Relaxed crystal structures

La(SH)2Cl (P21/m), relaxed in r2SCAN+rVV10:
{"group": "P2_1/m", "cell": {"a": 7.704, "b": 4.434, "c": 7.704, "beta": 118.75}, "sites": [["La", "2e", 0.1628, 0.25, 0.3368], ["H", "2e", 0.2743, 0.25, 0.9074], ["H", "2e", 0.605, 0.25, 0.8682], ["S", "2e", 0.1059, 0.25, 0.9188], ["S", "2e", 0.585, 0.25, 0.6855], ["Cl", "2e", 0.8038, 0.25, 0.3867]]}

CsLaO2 (P63/mmc), relaxed in r2SCAN+rVV10:
{"group": "P6_3/mmc", "cell": {"a": 3.754, "c": 13.653}, "sites": [["Cs", "2d", "1/3", "2/3", 0.75], ["La", "2a", 0, 0, 0], ["O", "4f", "1/3", "2/3", 0.0862]]}

RbLaO2 (P63/mmc), relaxed in r2SCAN+rVV10:
{"group": "P6_3/mmc", "cell": {"a": 3.719, "c": 13.012}, "sites": [["Rb", "2d", "1/3", "2/3", 0.75], ["La", "2a", 0, 0, 0], ["O", "4f", "1/3", "2/3", 0.0918]]}

Rb2LaThO3N (Pbcm), relaxed in r2SCAN+rVV10:
{"group": "Pbcm", "cell": {"a": 6.454, "b": 13.165, "c": 7.423}, "sites": [["Th", "4a", 0, 0, 0], ["La", "4d", 0.5079, 0.0021, 0.25], ["N", "4d", 0.842, 0.0843, 0.25], ["O", "4d", 0.1544, 0.9098, 0.25], ["O", "8e", 0.3231, 0.0893, 0.0003], ["Rb", "4c", 0.6626, 0.25, 0], ["Rb", "4d", 0.17, 0.2496, 0.25]]}

Rb4SrLa2HfO8 (Cmce), relaxed in r2SCAN+rVV10:
{"group": "Cmce", "cell": {"a": 7.254, "b": 12.358, "c": 12.9}, "sites": [["Hf", "4a", 0, 0, 0], ["Sr", "4b", 0.5, 0, 0], ["La", "8c", 0.25, 0.25, 0], ["O", "8f", 0, 0.1485, 0.0881], ["O", "8f", 0, 0.6742, 0.0957], ["O", "16g", 0.2864, 0.4246, 0.0888], ["Rb", "8f", 0, 0.3381, 0.2512], ["Rb", "8e", 0.25, 0.0821, 0.25]]}

Rb4NaLa2TaO8 (Cmce), relaxed in r2SCAN+rVV10:
{"group": "Cmce", "cell": {"a": 7.268, "b": 11.997, "c": 12.685}, "sites": [["Ta", "4a", 0, 0, 0], ["Na", "4b", 0.5, 0, 0], ["La", "8c", 0.25, 0.25, 0], ["O", "8f", 0, 0.1437, 0.0884], ["O", "8f", 0, 0.6755, 0.0953], ["O", "16g", 0.3023, 0.4279, 0.0885], ["Rb", "8f", 0, 0.341, 0.2453], ["Rb", "8e", 0.25, 0.0821, 0.25]]}

Rb4BaLa2ThO8 (Cmce), relaxed in r2SCAN:
{"group": "Cmce", "cell": {"a": 7.58, "b": 13.044, "c": 13.084}, "sites": [["Th", "4a", 0, 0, 0], ["Ba", "4b", 0.5, 0, 0], ["La", "8c", 0.25, 0.25, 0], ["O", "8f", 0, 0.1595, 0.0911], ["O", "8f", 0, 0.6806, 0.0931], ["O", "16g", 0.2789, 0.4153, 0.0919], ["Rb", "8f", 0, 0.3332, 0.2504], ["Rb", "8e", 0.25, 0.0841, 0.25]]}

Rb6NaLa3Th2O12 (Pnnm), relaxed in r2SCAN:
{"group": "Pnnm", "cell": {"a": 6.404, "b": 13.1, "c": 11.122}, "sites": [["Na", "2a", 0, 0, 0], ["Th", "4e", 0, 0, 0.3285], ["La", "2c", 0, 0.5, 0], ["La", "4f", 0, 0.5, 0.3403], ["O", "4g", 0.3628, 0.0972, 0], ["O", "8h", 0.3182, 0.0898, 0.337], ["O", "4g", 0.3416, 0.4137, 0], ["O", "8h", 0.8291, 0.0952, 0.1888], ["Rb", "4g", 0.6831, 0.243, 0], ["Rb", "8h", 0.6642, 0.2553, 0.3388]]}

Rb8BaLa6HfO16 (C2/m), relaxed in r2SCAN+rVV10:
{"group": "C2/m", "cell": {"a": 12.689, "b": 7.42, "c": 12.967, "beta": 90.06}, "sites": [["Hf", "2a", 0, 0, 0], ["Ba", "2b", 0, 0.5, 0], ["La", "4e", 0.25, 0.25, 0], ["La", "2c", 0, 0, 0.5], ["La", "2d", 0, 0.5, 0.5], ["La", "4f", 0.25, 0.25, 0.5], ["O", "4i", 0.1485, 0, 0.0888], ["O", "4i", 0.6813, 0, 0.0939], ["O", "8j", 0.4232, 0.2938, 0.0872], ["O", "4i", 0.1672, 0, 0.4055], ["O", "4i", 0.6669, 0, 0.4085], ["O", "8j", 0.4169, 0.2489, 0.4065], ["Rb", "4i", 0.3329, 0, 0.2513], ["Rb", "4i", 0.8372, 0, 0.2477], ["Rb", "8j", 0.0821, 0.2484, 0.2461]]}
